Relaxed structures: amorphous Ge47Sb19Se34

A learned potential made each cell by melting and quenching, and DFT then relaxed it at 0 K.

A cell of the glass, with its volume free (Ge46Sb18Se33), relaxed in r2SCAN+rVV10:
97
Lattice="13.871 0 0 0 13.871 0 0 0 13.871" pbc="T T T"
Se 11.54 5.086 0.015
Sb 0.86 11.198 0.049
Se 5.748 11.7 0.692
Sb 13.529 8.632 0.764
Se 4.115 4.127 0.932
Sb 9.018 9.564 0.946
Ge 9.909 12.036 1.078
Se 2.499 0.487 1.447
Se 6.186 1.685 1.406
Se 10.012 2.072 1.428
Ge 4.49 8.716 1.601
Se 0.172 3.73 1.714
Sb 12.385 12.562 1.812
Ge 10.178 4.369 1.892
Se 8.109 5.524 1.943
Ge 6.418 13.359 2.28
Se 3.096 6.935 2.819
Ge 12.523 10.078 2.809
Ge 1.356 2.003 2.886
Ge 8.7 12.977 2.944
Se 3.38 10.732 3.13
Se 6.512 8.647 3.289
Sb 10.237 8.785 3.39
Ge 5.142 2.145 3.528
Ge 9.666 1.249 3.652
Se 3.088 3.294 3.978
Se 11.265 4.801 3.991
Ge 11.783 0.089 4.084
Se 5.04 13.717 4.226
Ge 2.176 8.729 4.326
Ge 5.043 6.772 4.513
Se 6.546 3.659 4.616
Ge 5.214 10.178 4.606
Ge 0.037 1.061 4.782
Sb 9.102 11.069 4.75
Sb 13.45 10.313 5.3
Ge 8.191 2.078 5.584
Ge 11.424 12.05 5.621
Sb 1.328 12.663 5.551
Ge 9.737 4.067 5.76
Sb 0.24 3.481 6.065
Se 4.055 8.66 6.068
Se 8.502 6.145 6.155
Sb 6.555 11.768 6.371
Se 3.889 1.887 6.911
Se 1.424 6.795 7.017
Se 4.886 5.419 7.305
Se 10.264 8.732 7.498
Se 4.006 12.018 7.451
Sb 11.695 4.067 7.656
Se 6.848 9.703 7.895
Sb 9.829 0.59 7.957
Ge 1.879 2.633 8.03
Ge 11.527 12.404 8.044
Ge 0.15 12.796 7.966
Ge 7.165 5.588 8.066
Ge 13.685 8.344 8.089
Ge 4.527 0.251 8.5
Ge 11.553 6.867 8.495
Se 7.741 3.347 8.683
Ge 3.035 6.187 8.708
Ge 10.489 10.412 9.192
Ge 1.018 0.744 9.316
Sb 7.261 13.703 9.332
Sb 1.1 10.761 9.417
Ge 8.027 11.016 9.533
Ge 10.996 2.253 9.638
Ge 2.469 4.128 9.92
Se 7.619 7.002 9.932
Se 3.993 7.96 9.981
Sb 3.812 11.313 10.235
Ge 9.888 6.212 10.313
Ge 3.09 0.056 10.537
Ge 9.249 3.839 10.512
Ge 4.869 3.903 10.648
Ge 13.217 1.891 10.707
Sb 13.45 7.687 10.867
Sb 0.145 4.381 11.221
Ge 11.852 9.827 11.197
Sb 13.356 11.986 11.474
Ge 2.179 8.19 11.557
Se 7.147 10.193 11.601
Ge 4.478 1.666 11.77
Ge 6.867 0.869 11.874
Se 7.928 3.616 12.521
Ge 7.123 12.378 12.649
Ge 4.397 5.273 12.722
Ge 10.218 6.735 12.739
Se 3.05 10.131 12.719
Se 9.531 12.909 12.793
Se 13.078 1.189 12.976
Se 2.332 6.461 13.171
Se 5.946 7.066 13.314
Ge 0.789 2.971 13.399
Ge 11.128 8.929 13.377
Ge 8.011 5.868 13.47
Ge 3.128 2.202 13.749

A cell of the glass, with its volume free (Ge48Sb20Se35), relaxed in r2SCAN+rVV10:
103
Lattice="14.139 0 0 0 14.139 0 0 0 14.139" pbc="T T T"
Ge 8.155 1.915 0.162
Sb 3.863 8.353 0.156
Ge 11.208 9.902 0.21
Se 1.084 10.595 0.395
Ge 10.878 3.994 0.454
Ge 8.396 4.389 0.481
Se 5.666 6.426 0.527
Se 0.456 3.756 0.618
Ge 6.763 12.601 0.633
Ge 12.844 5.427 0.756
Se 4.359 13.123 0.823
Ge 13.395 9.041 0.936
Ge 7.504 10.322 1.16
Se 0.915 0.1 1.275
Ge 3.469 5.145 1.348
Ge 7.919 0.169 1.91
Ge 9.788 10.75 1.991
Se 11.513 2.358 2.146
Ge 14.134 12.183 2.25
Sb 9.441 6.918 2.345
Se 2.593 7.4 2.298
Ge 10.094 13.158 2.287
Ge 4.017 1.06 2.473
Ge 6.681 7.229 2.77
Se 6.048 9.571 2.865
Ge 12.839 6.043 3.181
Ge 6.321 1.093 3.531
Sb 7.221 3.616 3.504
Se 4.155 4.466 3.631
Sb 13.143 8.665 3.603
Se 1.963 11.566 3.652
Ge 9.907 3.051 3.796
Sb 10.266 9.131 4.021
Ge 4.479 6.879 4.104
Ge 2.994 13.64 4.239
Sb 0.778 4.667 4.306
Ge 11.142 4.975 4.72
Ge 10.075 13.352 4.761
Se 1.102 0.955 4.92
Se 8.069 12.032 5.042
Se 12.147 12.187 5.478
Ge 10.111 1.481 5.633
Se 1.032 6.884 5.604
Ge 6.482 13.827 5.569
Se 9.602 6.296 6.043
Se 4.374 12.824 6.068
Ge 0.768 10.325 6.206
Sb 6.716 4.264 6.297
Sb 13.043 3.962 6.386
Ge 13.804 13.918 6.372
Ge 3.315 7.083 6.462
Se 4.573 2.674 6.565
Se 6.706 8.257 6.912
Se 3.016 9.464 6.882
Ge 12.151 1.559 7.019
Ge 8.452 2.43 7.142
Se 0.899 12.475 7.745
Ge 7.096 0.519 7.813
Se 9.74 9.962 7.75
Se 13.209 9.328 7.984
Sb 13.189 6.26 8.152
Sb 11.739 11.432 8.238
Ge 10.504 5.831 8.28
Sb 5.634 9.975 8.507
Ge 4.988 1.558 8.658
Ge 7.166 6.548 8.747
Se 1.148 2.464 8.91
Ge 9.797 3.467 8.886
Se 8.709 13.311 8.955
Ge 8.112 10.957 9.207
Se 11.524 1.808 9.295
Sb 3.201 6.574 9.345
Sb 2.621 0.495 9.748
Se 9.368 7.274 9.763
Se 5.853 3.576 9.862
Se 12.983 5.215 10.534
Sb 5.493 7.889 10.574
Ge 8.145 3.01 10.691
Ge 1.712 8.247 10.78
Ge 0.759 3.784 10.908
Se 2.584 10.493 10.925
Sb 13.186 8.66 11.228
Se 5.406 13.224 11.225
Se 0.075 13.106 11.518
Ge 2.871 4.931 11.569
Ge 8.62 10.855 11.648
Sb 9.109 0.831 12.06
Ge 0.548 10.817 12.11
Se 2.662 1.482 12.21
Ge 5.448 4.496 12.245
Se 8.22 4.93 12.162
Sb 11.166 11.419 12.183
Ge 7.474 12.888 12.42
Se 11.464 3.073 12.491
Ge 13.771 2.589 12.824
Ge 2.072 6.921 12.852
Ge 4.568 0.393 12.977
Sb 7.565 8.826 13.042
Ge 13.674 0.203 13.52
Ge 13.832 7.221 13.502
Sb 10.103 7.578 13.709
Se 5.744 2.333 13.811
Sb 11.107 13.736 13.976

A cell of the glass, with its volume free (Ge46Sb18Se33), relaxed in r2SCAN+rVV10:
97
Lattice="13.8299 0 0 0 13.8299 0 0 0 13.8299" pbc="T T T"
Ge 2.683 12.59 0.589
Ge 12.211 13.066 0.597
Se 9.786 13.446 0.657
Ge 4.985 11.843 0.888
Sb 4.851 6.297 1.013
Ge 5.08 3.616 1.242
Se 2.168 8.789 1.265
Sb 13.372 1.574 1.392
Ge 8.668 4.925 1.439
Ge 2.233 1.016 1.508
Se 9.088 9.754 1.648
Sb 12.795 10.667 1.759
Se 6.15 13.639 2.022
Ge 13.727 7.793 2.092
Ge 1.585 10.974 2.085
Se 1.17 5.403 2.184
Se 7.079 6.589 2.299
Sb 5.221 9.824 2.723
Ge 3.332 6.292 3.236
Sb 10.726 7.169 3.162
Ge 9.046 11.34 3.484
Ge 6.655 11.895 3.604
Sb 5.554 2.616 3.715
Sb 9.09 3.312 3.949
Sb 3.216 0.903 3.996
Ge 12.764 1.661 3.977
Sb 11.861 4.169 3.998
Sb 10.875 13.417 4.099
Sb 3.025 11.011 4.384
Ge 12.442 11.273 4.377
Se 0.251 7.996 4.551
Ge 2.617 8.364 4.565
Ge 4.697 4.871 4.838
Ge 9.119 5.891 4.934
Se 8.732 9.481 5.1
Ge 1.014 1.822 5.281
Sb 11.387 8.954 5.392
Ge 6.696 6.333 5.458
Ge 5.674 8.64 5.519
Se 6.342 12.709 5.837
Sb 0.465 11.271 6.297
Sb 8.836 2.412 6.775
Se 0.423 5.772 6.838
Se 3.658 8 6.759
Sb 10.268 13.723 6.841
Sb 11.431 3.817 6.916
Ge 0.663 13.813 6.935
Ge 1.313 3.562 7.043
Ge 3.69 4.08 6.986
Sb 7.112 10.521 7.041
Ge 10.605 6.352 7.244
Se 4.468 1.725 7.523
Se 6.93 4.904 7.473
Ge 12.448 0.571 8.256
Ge 9.457 11.58 8.521
Ge 2.368 0.766 8.596
Ge 8.705 5.899 8.745
Sb 4.292 5.75 8.998
Ge 0.295 6.386 9.208
Se 11.766 9.272 9.215
Ge 0.115 10.463 9.314
Se 4.778 11.16 9.265
Ge 6.264 1.995 9.378
Ge 1.074 2.743 9.398
Ge 12.318 2.802 9.462
Ge 11.726 6.894 9.517
Se 1.567 8.392 9.46
Se 7.65 7.908 9.622
Se 8.168 13.407 9.56
Se 11.897 12.627 9.869
Ge 2.007 4.917 10.162
Ge 3.338 12.892 10.151
Se 8.874 4.296 10.595
Se 5.112 3.82 10.705
Ge 6.425 12.29 10.652
Se 5.106 0.447 11.217
Se 11.098 1.895 11.668
Ge 10.899 5.506 11.684
Se 0.839 0.637 11.752
Ge 8.461 8.495 11.787
Se 9.968 10.374 11.802
Ge 6.878 5.168 12.001
Ge 12.418 13.718 11.992
Se 0.112 10.725 12.054
Ge 1.86 12.345 12.126
Ge 1.675 8.631 12.18
Se 2.877 5.835 12.263
Se 0.003 3.733 12.551
Se 6.318 8.982 12.723
Se 13.355 7.442 12.844
Ge 6.571 11.328 12.92
Se 9.535 6.899 13.211
Ge 11.554 3.603 13.485
Ge 0.893 5.628 13.529
Ge 8.905 11.37 13.724
Se 3.408 2.466 13.817
Se 7.232 3.344 13.813

A cell of the glass, with its volume free (Ge48Sb20Se35), relaxed in r2SCAN+rVV10:
103
Lattice="14.1181 0 0 0 14.1181 0 0 0 14.1181" pbc="T T T"
Ge 1.43 9.473 0.225
Ge 11.212 11.957 0.266
Ge 7.064 13.135 0.314
Sb 7.596 4.515 0.372
Ge 13.231 8.599 0.417
Sb 2.064 12.273 0.36
Sb 2.655 1.113 0.488
Ge 10.22 3.832 0.546
Se 13.146 6.255 0.856
Se 5.072 11.668 0.895
Se 8.827 11.151 1.068
Ge 10.804 6.146 1.372
Ge 11.192 1.628 1.514
Ge 6.269 2.536 1.457
Se 13.607 2.1 1.706
Se 12.328 9.869 2.248
Sb 4.534 6.931 2.297
Se 8.131 1.438 2.526
Sb 2.134 8.484 2.715
Ge 5.008 12.913 2.924
Se 11.292 13.481 3.044
Ge 9.238 12.208 3.163
Sb 3.069 0.648 3.27
Ge 4.724 2.681 3.304
Sb 3.043 4.724 3.586
Ge 7.294 13.619 3.708
Ge 10.528 6.963 3.764
Sb 6.31 9.164 3.816
Se 10.825 3.123 3.922
Se 0.997 12.24 3.904
Ge 13.391 3.075 3.975
Sb 0.333 6.665 4.026
Sb 7.419 5.067 4.317
Ge 12.455 8.47 4.259
Ge 8.891 8.646 4.593
Ge 2.431 10.472 4.552
Ge 4.784 11.308 4.765
Ge 9.863 10.839 5.09
Ge 10.76 0.727 5.23
Sb 6.547 2.427 5.177
Se 13.215 1.026 5.648
Sb 10.022 5.055 5.622
Ge 12.255 10.587 5.733
Ge 13.885 12.629 6.032
Ge 3.87 5.182 6.073
Ge 6.044 6.156 6.315
Ge 7.195 13.658 6.294
Sb 5.142 8.623 6.365
Ge 0.654 7.3 6.6
Se 1.459 9.654 6.635
Sb 4.593 13.279 6.593
Ge 4.567 3.004 6.811
Se 9.054 7.814 6.876
Ge 8.329 11.53 6.915
Se 2.531 1.845 7.191
Ge 12.379 7.032 7.382
Ge 7.353 9.359 7.661
Ge 2.328 5.926 7.766
Ge 11.17 13.781 7.815
Se 10.024 1.967 8.067
Se 11.832 10.491 8.13
Sb 7.312 5.175 8.417
Sb 1.791 12.033 8.436
Se 12.409 4.844 8.53
Ge 8.1 0.609 8.561
Ge 1.657 3.584 8.673
Se 5.915 2.983 8.815
Sb 4.673 11.544 8.874
Se 9.293 12.481 8.941
Ge 13.08 8.685 9.182
Se 3.461 7.433 9.28
Ge 14.099 1.964 9.83
Ge 12.183 0.28 10.031
Ge 5.748 6.849 9.962
Se 7.119 8.87 9.974
Se 1.587 0.042 10.256
Se 3.207 3.629 10.54
Se 11.227 7.692 10.682
Sb 0.826 10.502 10.723
Ge 12.309 5.426 10.858
Sb 4.724 13.576 10.926
Ge 8.057 1.05 11.102
Se 8.823 4.79 11.073
Ge 13.765 12.851 11.259
Ge 10.518 1.343 11.517
Se 0.364 6.365 11.464
Se 7.212 12.895 11.795
Sb 6.788 3.405 11.988
Ge 1.526 4.353 12.038
Ge 3.027 11.729 12.018
Se 10.857 10.916 12.116
Se 13.991 2.644 12.159
Ge 10.739 3.799 12.167
Se 4.423 9.801 12.158
Se 5.913 6.407 12.39
Ge 2.485 8.328 12.375
Ge 11.356 8.748 12.891
Se 13.847 13.241 13.594
Se 10.361 0.213 13.674
Ge 3.832 6.685 13.664
Se 5.179 1.229 13.858
Se 9.571 7.632 14.02
Se 2.642 4.599 14.112

A cell of the glass, with its volume free (Ge46Sb18Se33), relaxed in r2SCAN+rVV10:
97
Lattice="13.7445 0 0 0 13.7445 0 0 0 13.7445" pbc="T T T"
Sb 8.103 3.237 0.096
Sb 4.54 8.346 0.113
Se 11.705 4.525 0.165
Se 7.003 11.739 0.262
Sb 2.349 4.337 0.36
Se 10.937 10.321 0.384
Se 8.323 8.02 0.512
Ge 13.623 3.532 1.255
Ge 5.252 4.577 1.266
Ge 0.061 7.692 1.376
Sb 13.507 0.826 1.545
Sb 6.076 1.915 1.61
Ge 10.885 1.161 1.665
Se 0.969 9.871 1.812
Se 1.988 6.326 2.081
Sb 10.256 3.74 2.248
Ge 9.736 11.018 2.379
Se 11.794 7.019 2.519
Ge 7.947 9.171 2.71
Se 5.669 10.01 2.739
Ge 9.607 13.451 3.136
Ge 5.646 6.039 3.281
Ge 0.221 4.444 3.588
Ge 7.574 0.998 3.744
Se 2.268 3.057 3.738
Se 3.126 13.208 3.701
Ge 4.384 8.189 3.764
Ge 2.168 9.287 3.804
Se 11.705 10.76 3.795
Sb 8.033 6.954 4.144
Sb 0.847 0.881 4.297
Ge 12.063 8.481 4.358
Se 12.353 2.903 4.686
Se 8.602 2.933 4.784
Ge 2.645 11.34 5.057
Sb 11.276 13.503 5.256
Ge 5.071 4.851 5.409
Ge 0.514 8.36 5.378
Se 8.066 10.993 5.383
Ge 0.489 5.931 5.547
Sb 6.458 13.083 5.589
Se 5.197 2.452 5.718
Sb 10.134 8.335 6.131
Ge 4.878 8.576 6.146
Ge 2.78 5.284 6.239
Se 0.724 11.945 6.368
Ge 2.974 1.516 6.519
Ge 9.804 1.66 6.49
Ge 7.245 7.903 6.706
Se 4.248 10.778 6.754
Ge 9.761 11.976 6.838
Se 10.334 5.923 7.015
Ge 11.874 3.099 7.096
Se 6.602 5.504 7.205
Ge 0.002 9.853 7.333
Ge 12.647 5.474 7.419
Se 3.239 7.266 7.535
Se 13.572 1.484 7.849
Ge 11.242 10.128 7.796
Sb 8.076 0.152 7.93
Se 2.473 3.585 7.941
Ge 6.019 2.233 8.194
Se 4.374 0.352 8.255
Ge 12.662 12.971 8.523
Ge 5.148 6.443 9.231
Ge 4.538 3.991 9.304
Ge 13.365 6.792 9.423
Sb 1.368 8.938 9.425
Se 10.692 0.048 9.773
Ge 1.196 1.644 10.023
Se 10.351 3.703 10.132
Se 0.943 12.84 10.079
Se 0.95 5.008 10.344
Sb 7.624 9.051 10.323
Sb 10.531 9.544 10.425
Se 4.328 10.985 10.685
Sb 7.483 6.213 11.009
Ge 11.581 7.116 11.148
Sb 3.967 13.496 11.125
Se 6.69 0.337 11.228
Ge 6.777 2.89 11.289
Ge 11.018 1.794 11.388
Se 4.284 3.12 11.57
Se 3.557 7.391 11.562
Sb 0.242 10.104 11.797
Ge 9.942 5.34 11.93
Se 13.389 1.943 11.977
Ge 10.902 11.751 12.107
Ge 1.596 6.151 12.294
Ge 8.502 12.788 12.426
Ge 0.102 13.067 12.593
Ge 13.46 7.687 12.713
Ge 2.897 10.531 12.686
Ge 6.847 9.572 12.903
Ge 9.607 1.103 13.312
Se 2.532 12.964 13.484
Ge 6.487 6.38 13.613

A cell of the glass, with its volume free (Ge48Sb20Se35), relaxed in r2SCAN+rVV10:
103
Lattice="14.0094 0 0 0 14.0094 0 0 0 14.0094" pbc="T T T"
Ge 5.61 13.741 0.382
Ge 2.063 1.06 0.523
Se 7.997 9.128 0.52
Ge 6.648 5.333 0.55
Sb 3.915 9.065 0.853
Ge 4.852 3.632 1.05
Sb 12.128 0.522 1.184
Sb 9.012 4.152 1.166
Ge 6.204 7.683 1.355
Sb 2.458 12.603 1.511
Se 11.494 9.348 1.592
Sb 0.134 8.71 1.722
Se 7.559 0.824 1.858
Ge 12.354 5.299 1.851
Sb 2.667 4.845 1.971
Ge 1.44 2.496 2.477
Se 10.164 5.972 2.603
Ge 0.088 13.327 2.659
Sb 12.826 2.845 2.779
Se 5.829 11.59 2.787
Ge 5.892 2.367 2.931
Se 13.742 6.647 3.238
Se 9.369 11.53 3.379
Se 6.898 7.807 3.61
Ge 7.569 13.051 3.562
Sb 13.281 11.125 3.859
Ge 3.263 13.262 3.957
Se 7.123 4.002 4.143
Se 2.652 8.105 4.063
Ge 1.288 0.769 4.286
Sb 3.963 5.86 4.347
Ge 5.983 9.86 4.528
Se 10.726 0.553 4.717
Ge 11.127 12.223 4.851
Sb 4.766 1.165 5.066
Ge 8.616 2.583 5.532
Se 7.185 0.248 5.664
Sb 2.433 3.814 5.708
Ge 2.784 11.594 5.733
Sb 11.903 4.101 5.825
Se 8.973 6.898 5.777
Ge 3.853 9.393 5.869
Ge 0.383 11.822 6.124
Se 7.418 10.632 6.246
Se 12.3 8.247 6.379
Ge 12.091 1.469 6.489
Sb 0.541 0.467 6.863
Ge 0.256 4.72 6.979
Sb 6.823 6.035 7.001
Se 10.832 11.579 7.129
Ge 0.208 7.118 7.545
Se 3.503 13.113 7.47
Se 4.23 3.836 7.551
Ge 12.879 10.425 7.565
Ge 10.4 7.169 7.652
Ge 2.349 8.408 7.661
Ge 8.299 3.904 7.773
Ge 5.766 9.82 7.777
Ge 10.616 4.751 8.13
Se 10.746 1.328 8.577
Ge 7.065 7.974 8.806
Se 6.103 1.099 8.895
Ge 3.727 1.803 8.949
Se 3.434 6.68 8.956
Sb 0.48 3.124 9.12
Se 9.351 8.705 9.119
Ge 3.464 11.904 9.559
Se 13.423 12.889 9.646
Ge 11.873 3.265 9.675
Ge 2.158 9.858 9.665
Se 5.791 11.377 9.696
Ge 7.305 2.888 9.838
Se 13.37 7.209 9.772
Se 9.591 11.994 9.898
Sb 13.484 9.917 10.205
Ge 11.238 13.691 10.602
Se 5.538 4.44 10.655
Ge 0.813 0.542 10.871
Ge 3.595 8.182 10.876
Ge 6.106 8.049 11.069
Ge 1.654 4.57 11.212
Ge 3.637 2.869 11.311
Se 9.069 5.937 11.289
Se 2.914 13.268 11.417
Se 8.331 1.954 11.911
Sb 6.674 13.861 11.909
Ge 8.486 11.953 11.988
Se 10.856 9.258 12.05
Sb 11.456 2.417 12.226
Ge 6.814 5.921 12.151
Ge 7.055 9.906 12.384
Se 13.977 3.628 12.929
Ge 10.365 4.775 12.92
Sb 0.153 7.853 12.979
Sb 2.813 6.813 13.083
Se 4.933 10.781 13.157
Ge 0.011 0.178 13.295
Ge 12.668 5.664 13.442
Se 13.882 11.55 13.357
Ge 4.24 1.8 13.515
Ge 11.634 10.823 13.625
Se 9.961 12.509 13.802
Ge 10.175 7.758 13.956
